Relaxed surfaces of ZrVGe (P4/nmm)

Miller indices refer to the conventional cell with roughly a = 3.7 Å, c = 7.2 Å. A slab's termination, or an adsorbate's site, needn't be the most stable one. Unless it was free, the lattice is the bulk crystal's, which may come from another functional.

A (001) slab with C added as an adsorbate (CGe8V8Zr8), relaxed in RPBE with the first 16 atoms held:
25
Lattice="3.7537 3.7537 0 -3.7537 3.7537 0 0 0 27.7131" pbc="T T F"
Zr -0.938 2.815 6.478
Zr 2.815 2.815 6.478
Ge 0.938 0.938 7.056
Ge 0.938 4.692 7.056
V -0.938 0.938 8.887
V -2.815 2.815 8.887
V 0.938 2.815 8.887
V -0.938 4.692 8.887
Ge -0.938 2.815 10.724
Ge 2.815 2.815 10.724
Zr 0.938 0.938 11.586
Zr 0.938 4.692 11.586
Zr -0.938 2.815 13.627
Zr 2.815 2.815 13.627
Ge 0.938 0.938 14.489
Ge 0.938 4.692 14.489
V -0.951 0.967 16.317
V -2.742 2.815 16.305
V 0.917 2.815 16.315
V -0.951 4.664 16.317
Ge -0.796 6.569 17.99
Ge -0.966 2.815 18.201
Zr 1.061 1.132 18.995
Zr 1.061 4.498 18.995
C 2.161 2.815 19.842

A (001) slab with C added as an adsorbate (CGe8V8Zr8), relaxed in RPBE with the first 16 atoms held:
25
Lattice="3.7537 3.7537 0 -3.7537 3.7537 0 0 0 27.7131" pbc="T T F"
Zr -0.938 2.815 6.478
Zr 2.815 2.815 6.478
Ge 0.938 0.938 7.056
Ge 0.938 4.692 7.056
V -0.938 0.938 8.887
V -2.815 2.815 8.887
V 0.938 2.815 8.887
V -0.938 4.692 8.887
Ge -0.938 2.815 10.724
Ge 2.815 2.815 10.724
Zr 0.938 0.938 11.586
Zr 0.938 4.692 11.586
Zr -0.938 2.815 13.627
Zr 2.815 2.815 13.627
Ge 0.938 0.938 14.489
Ge 0.938 4.692 14.489
V -0.942 0.995 16.306
V -2.759 2.812 16.306
V 0.901 2.807 16.32
V -0.947 4.655 16.32
Ge 2.89 2.89 17.962
Ge -0.971 2.783 18.215
Zr 1.097 1.097 19.029
Zr 0.878 4.631 19.01
C 2.526 2.526 19.854
